Relaxed point defects in C3HfTa2 (P63mc)

Each is one defect in a periodic cell, named by the atoms that it adds and removes. Nearby atoms may have rearranged, and its site needn't be the most stable one. Unless it was free, the lattice is the bulk crystal's, which may come from another functional.

Cu in place of one Hf atom (C54CuHf17Ta36), relaxed in r2SCAN:
108
Lattice="-9.5525 0 0 4.7762 -8.2727 0 0 0 15.7168" pbc="T T T"
C -1.598 -8.267 0.014
C 1.602 -8.267 0.014
C 0.002 -5.516 0.004
C -7.956 -2.755 0.004
C -4.774 -2.765 0.014
C -1.592 -2.755 0.004
Cu -4.774 -6.433 0.954
Hf -1.639 -6.436 1.435
Hf 1.644 -6.436 1.435
Hf -6.339 -3.717 1.435
Hf -3.209 -3.717 1.435
Hf 0.002 -3.675 1.414
Hf -7.98 -0.874 1.435
Hf -4.774 -0.918 1.434
Hf -1.568 -0.874 1.435
C 0.002 -7.345 2.724
C -1.6 -4.601 2.721
C 1.604 -4.6 2.721
C -6.373 -1.841 2.724
C -3.175 -1.841 2.724
C 0.002 -1.825 2.721
C -3.181 -7.353 2.764
C 3.186 -7.353 2.765
C -4.774 -4.594 2.764
Ta -4.774 -8.252 4.024
Ta -6.349 -5.524 4.024
Ta -3.199 -5.524 4.024
Ta 0.002 -5.513 4.037
Ta -7.959 -2.757 4.037
Ta -1.589 -2.757 4.037
Ta -4.774 -2.737 4.058
Ta -6.349 -0.008 4.058
Ta -3.199 -0.008 4.058
C -3.175 -7.356 5.361
C 3.18 -7.356 5.361
C 0.002 -7.35 5.368
C -4.774 -4.587 5.361
C -1.594 -4.597 5.354
C 1.598 -4.597 5.354
C -6.368 -1.838 5.368
C -3.18 -1.838 5.368
C 0.002 -1.833 5.354
Ta -4.774 -6.433 6.558
Ta -1.591 -6.429 6.554
Ta 1.595 -6.429 6.554
Ta -6.369 -3.678 6.554
Ta -3.179 -3.678 6.554
Ta 0.002 -3.676 6.557
Ta -7.962 -0.919 6.554
Ta -4.774 -0.918 6.563
Ta -1.586 -0.919 6.554
C -4.774 -8.268 7.864
C -1.59 -8.271 7.866
C 1.595 -8.271 7.866
C -6.363 -5.515 7.864
C -3.185 -5.515 7.864
C 0.002 -5.511 7.862
C -4.774 -2.757 7.866
C -1.587 -2.758 7.862
C 1.592 -2.758 7.862
Hf -3.182 -7.352 9.279
Hf 0.002 -7.352 9.277
Hf 3.187 -7.352 9.279
Hf -4.774 -4.595 9.279
Hf -1.59 -4.595 9.276
Hf 1.595 -4.595 9.276
Hf -6.366 -1.837 9.277
Hf -3.182 -1.837 9.277
Hf 0.002 -1.836 9.276
C -4.774 -6.433 10.581
C -1.59 -6.434 10.575
C 1.594 -6.434 10.575
C -6.365 -3.675 10.575
C -3.183 -3.675 10.575
C 0.002 -3.675 10.576
C -7.957 -0.918 10.575
C -4.774 -0.918 10.575
C -1.591 -0.917 10.575
Ta -6.368 -5.513 11.896
Ta -3.18 -5.513 11.896
Ta 0.002 -5.517 11.883
Ta -7.956 -2.755 11.883
Ta -4.774 -2.754 11.893
Ta -1.592 -2.755 11.883
Ta -9.55 -0.001 11.896
Ta -6.364 0 11.893
Ta -3.184 0 11.893
C -4.774 -6.433 13.222
C -1.588 -6.436 13.215
C 1.593 -6.436 13.215
C -6.365 -3.673 13.215
C -3.183 -3.673 13.215
C 0.002 -3.675 13.211
C -7.955 -0.918 13.215
C -4.774 -0.918 13.222
C -1.593 -0.918 13.215
Ta -3.195 -7.344 14.447
Ta 0.003 -7.343 14.425
Ta 3.2 -7.344 14.448
Ta -4.774 -4.61 14.447
Ta -1.589 -4.594 14.418
Ta 1.594 -4.594 14.418
Ta -6.374 -1.842 14.425
Ta -3.173 -1.842 14.425
Ta 0.002 -1.838 14.418
C -3.147 -5.493 15.682
C 3.151 -5.494 15.682
C 0.002 -0.039 15.682

Cu in place of one Ta atom (C54CuHf18Ta35), relaxed in r2SCAN:
108
Lattice="-9.5525 0 0 4.7762 -8.2727 0 0 0 15.7168" pbc="T T T"
Hf -4.774 -6.433 1.424
Hf -1.591 -6.43 1.421
Hf 1.596 -6.43 1.421
Hf -6.368 -3.678 1.421
Hf -3.18 -3.678 1.421
Hf 0.002 -3.676 1.421
Hf -7.961 -0.918 1.421
Hf -4.774 -0.918 1.394
Hf -1.587 -0.918 1.421
C -3.175 -7.356 2.718
C 0.002 -7.354 2.697
C 3.179 -7.356 2.718
C -4.774 -4.586 2.718
C -1.595 -4.597 2.715
C 1.599 -4.597 2.715
C -6.365 -1.836 2.697
C -3.184 -1.836 2.697
C 0.002 -1.832 2.715
Ta 0.002 -5.509 4.037
Ta -1.586 -2.759 4.037
Ta 1.59 -2.759 4.037
Ta -4.774 -2.725 3.998
Ta -6.339 -0.014 3.998
Ta -3.209 -0.014 3.998
Ta -4.774 -8.256 4.05
Ta -6.353 -5.522 4.05
Ta -3.195 -5.522 4.051
C -3.162 -7.364 5.325
C 3.167 -7.364 5.325
C 0.002 -7.344 5.346
C -4.774 -4.572 5.325
C -1.593 -4.596 5.348
C 1.597 -4.596 5.348
C -6.373 -1.841 5.346
C -3.175 -1.841 5.346
C 0.002 -1.834 5.348
Ta -4.774 -0.918 6.52
Ta -1.646 -6.43 6.555
Ta 1.651 -6.43 6.554
Ta -6.34 -3.725 6.554
Ta -3.207 -3.726 6.555
Ta 0.002 -3.675 6.592
Ta -7.989 -0.871 6.554
Ta -1.559 -0.871 6.554
Cu -4.774 -6.433 7.033
C -1.595 -8.268 7.851
C 1.599 -8.268 7.851
C -3.115 -5.475 7.893
C 0.002 -5.505 7.863
C 3.12 -5.476 7.893
C -4.774 -2.762 7.851
C -1.582 -2.761 7.863
C 1.587 -2.761 7.863
C 0.002 -0.075 7.893
Hf -3.188 -7.348 9.243
Hf 3.193 -7.349 9.243
Hf -4.774 -4.602 9.243
Hf 0.002 -7.348 9.253
Hf -1.585 -4.592 9.278
Hf 1.591 -4.592 9.277
Hf -6.369 -1.839 9.253
Hf -3.178 -1.839 9.253
Hf 0.003 -1.842 9.277
C -4.774 -6.433 10.568
C -1.589 -6.437 10.575
C 1.593 -6.437 10.575
C -6.363 -3.672 10.575
C -3.185 -3.672 10.575
C 0.003 -3.675 10.592
C -7.954 -0.917 10.575
C -4.774 -0.918 10.566
C -1.594 -0.917 10.575
Ta -4.774 -8.272 11.89
Ta -6.366 -5.514 11.89
Ta -3.182 -5.514 11.89
Ta 0.002 -5.518 11.901
Ta -7.955 -2.754 11.901
Ta -4.774 -2.755 11.889
Ta -1.593 -2.754 11.901
Ta -6.365 0.001 11.889
Ta -3.183 0.001 11.889
C -4.774 -6.433 13.208
C -1.591 -6.433 13.212
C 1.596 -6.433 13.212
C -6.365 -3.677 13.212
C -3.183 -3.677 13.212
C 0.002 -3.676 13.215
C -7.959 -0.916 13.212
C -4.774 -0.918 13.21
C -1.589 -0.916 13.212
Ta -3.182 -7.353 14.413
Ta 0.002 -7.351 14.409
Ta 3.186 -7.352 14.413
Ta -4.774 -4.594 14.413
Ta -1.59 -4.595 14.416
Ta 1.594 -4.595 14.415
Ta -6.367 -1.838 14.409
Ta -3.181 -1.838 14.409
Ta 0.002 -1.837 14.416
C -4.774 -8.268 15.714
C -1.591 -8.271 15.709
C 1.596 -8.271 15.709
C -6.363 -5.515 15.714
C -3.185 -5.515 15.714
C 0.002 -5.513 15.714
C -7.959 -2.757 15.714
C -4.774 -2.758 15.709
C -1.589 -2.757 15.714

Cu in place of one C atom (C53CuHf18Ta36), relaxed in r2SCAN:
108
Lattice="-9.5525 0 0 4.7762 -8.2727 0 0 0 15.7168" pbc="T T T"
Hf -4.766 -6.438 1.433
Hf -1.598 -6.438 1.433
Hf 1.595 -6.428 1.406
Hf -6.37 -3.678 1.406
Hf -3.182 -3.667 1.384
Hf 0.006 -3.678 1.406
Hf -7.958 -0.908 1.433
Hf -4.766 -0.922 1.384
Hf -1.597 -0.922 1.384
C 0.025 -7.354 2.682
C 3.164 -7.355 2.682
C -4.783 -4.574 2.682
C -1.58 -4.574 2.682
C 1.594 -4.595 2.726
C -6.353 -1.855 2.682
C -0.011 -1.855 2.682
C -3.182 -1.837 2.68
C -3.182 -7.352 2.882
Ta -6.366 -5.513 4.04
Ta 0.003 -5.513 4.039
Ta -3.181 -5.309 3.971
Ta -7.958 -2.757 4.04
Ta -4.763 -2.75 4.02
Ta -1.6 -2.75 4.019
Ta -6.189 -0.1 3.971
Ta -0.175 -0.101 3.97
Ta -3.182 -0.011 4.019
Cu -3.182 -7.352 5.149
C 1.595 -4.594 5.349
C 0.022 -7.356 5.36
C 3.167 -7.356 5.361
C -4.781 -4.575 5.36
C -1.583 -4.576 5.36
C -6.353 -1.852 5.36
C -0.011 -1.852 5.361
C -3.182 -1.837 5.366
Ta -4.851 -6.389 6.648
Ta -1.515 -6.39 6.648
Ta 1.593 -6.445 6.562
Ta -6.356 -3.67 6.562
Ta -3.182 -3.685 6.564
Ta -0.009 -3.67 6.562
Ta -7.959 -1.006 6.648
Ta -4.782 -0.914 6.564
Ta -1.582 -0.914 6.564
C 1.594 -8.272 7.868
C -3.182 -5.508 7.875
C 0.011 -5.509 7.884
C 3.178 -5.509 7.885
C -4.774 -2.756 7.868
C -1.59 -2.756 7.868
C 1.594 -2.766 7.885
C -6.361 -0.002 7.875
C -0.003 -0.002 7.875
Hf -3.182 -7.352 9.272
Hf 0.001 -7.358 9.29
Hf 3.188 -7.358 9.289
Hf -4.769 -4.593 9.29
Hf -1.595 -4.593 9.29
Hf 1.594 -4.595 9.277
Hf -6.362 -1.833 9.29
Hf -3.182 -1.837 9.272
Hf -0.002 -1.833 9.289
C -4.774 -6.433 10.583
C -1.59 -6.433 10.583
C 1.594 -6.434 10.586
C -6.365 -3.675 10.586
C -3.182 -3.669 10.583
C 0.002 -3.675 10.586
C -7.958 -0.918 10.583
C -4.769 -0.921 10.583
C -1.595 -0.921 10.583
Ta -4.771 -8.27 11.899
Ta -1.593 -8.27 11.899
Ta 1.595 -8.271 11.892
Ta -6.368 -5.512 11.902
Ta -3.182 -5.517 11.899
Ta 0.005 -5.512 11.902
Ta -7.958 -2.759 11.902
Ta -4.774 -2.757 11.892
Ta -1.589 -2.757 11.892
C -4.772 -6.434 13.214
C -1.591 -6.434 13.214
C 1.594 -6.432 13.219
C -6.367 -3.676 13.219
C -3.182 -3.677 13.211
C 0.003 -3.676 13.219
C -7.958 -0.916 13.214
C -4.776 -0.917 13.211
C -1.588 -0.917 13.211
Ta -3.182 -7.352 14.422
Ta 0.001 -7.348 14.416
Ta 3.188 -7.348 14.415
Ta -4.777 -4.598 14.416
Ta -1.587 -4.598 14.416
Ta 1.595 -4.595 14.428
Ta -6.37 -1.838 14.416
Ta -3.182 -1.837 14.409
Ta 0.006 -1.838 14.415
C -4.77 -8.269 15.714
C -1.594 -8.269 15.715
C 1.594 -8.268 15.702
C -6.359 -5.518 15.713
C -3.182 -5.518 15.715
C -0.005 -5.518 15.713
C -4.776 -2.758 15.702
C -1.587 -2.758 15.702
C -7.958 -2.748 15.713
